Relaxed crystal structures

SrRh4Ge6 (I-42m), relaxed in r2SCAN:
{"group": "I-42m", "cell": {"a": 6.625, "c": 8.964}, "sites": [["Sr", "2a", 0, 0, 0], ["Rh", "8i", 0.1755, 0.1755, 0.4109], ["Ge", "4c", 0, 0.5, 0], ["Ge", "8i", 0.1755, 0.1755, 0.6937]]}

Mg2Pt5Ge (Pbam), relaxed in r2SCAN:
{"group": "Pbam", "cell": {"a": 5.531, "b": 10.789, "c": 4.028}, "sites": [["Mg", "4g", 0.1864, 0.1404, 0], ["Pt", "2b", 0, 0, 0.5], ["Pt", "4g", 0.1995, 0.3923, 0], ["Pt", "4h", 0.0553, 0.7416, 0.5], ["Ge", "2d", 0, 0.5, 0.5]]}

Mg2Pt5Ge (Cmmm), relaxed in r2SCAN:
{"group": "Cmmm", "cell": {"a": 8.232, "b": 7.369, "c": 3.972}, "sites": [["Ge", "2a", 0, 0, 0], ["Mg", "4h", 0.2806, 0, 0.5], ["Pt", "2b", 0.5, 0, 0], ["Pt", "4e", 0.25, 0.25, 0], ["Pt", "4j", 0, 0.2159, 0.5]]}
